Relaxed point defects in FeCu3S4 (I-42m)

Each is one defect in a periodic cell, named by the atoms that it adds and removes. Nearby atoms may have rearranged, and its site needn't be the most stable one. Unless it was free, the lattice is the bulk crystal's, which may come from another functional.

One S vacancy (Cu18Fe6S23, net moment 20.2 μB), relaxed in r2SCAN+rVV10:
47
Lattice="2.5985 -7.7956 -5.1548 2.5985 7.7956 -5.1548 7.7956 -2.5985 5.1548" pbc="T T T"
Cu 5.193 -2.622 -7.742
Cu 8.148 -0.317 -7.378
Cu 4.877 2.949 -7.36
S 3.841 -3.885 -6.445
S 6.464 -1.312 -6.424
S 3.881 1.264 -6.412
Cu 5.57 -4.823 -5.498
Cu 10.363 -0.016 -5.162
Cu 5.18 5.164 -5.17
Fe 2.616 -2.575 -5.139
Fe 7.809 -2.576 -5.146
Cu 5.205 0 -5.111
Fe 2.607 2.599 -5.141
Fe 7.802 2.606 -5.102
S 6.511 1.312 -3.868
S 3.894 3.893 -3.862
S 6.55 -3.853 -3.81
S 11.719 -3.87 -3.841
S 3.89 -1.317 -3.846
S 9.098 -1.298 -3.85
Cu 7.846 -5.179 -2.563
Cu 10.383 -2.598 -2.587
Cu 5.228 -2.545 -2.567
Cu 2.574 0.009 -2.59
Cu 7.811 0.026 -2.566
Cu 5.21 2.604 -2.563
S 9.119 -9.079 -1.263
S 6.509 -6.413 -1.264
S 3.989 -3.883 -1.27
S 9.122 -3.891 -1.255
S 1.315 -1.266 -1.262
S 6.521 -1.264 -1.263
S 3.917 1.253 -1.299
S 9.12 1.306 -1.27
S 6.505 3.921 -1.278
Fe 9.606 4.412 -0.784
Cu 7.8 -2.595 0.017
Fe 5.224 0.02 0.003
Cu 7.797 2.603 0.034
S 9.114 -6.507 1.235
S 3.89 -1.279 1.222
S 6.506 -3.889 1.317
S 9.103 -1.28 1.291
S 6.481 1.297 1.3
Cu 7.857 -5.209 2.567
Cu 5.181 -2.535 2.56
Cu 7.794 -0.021 2.568
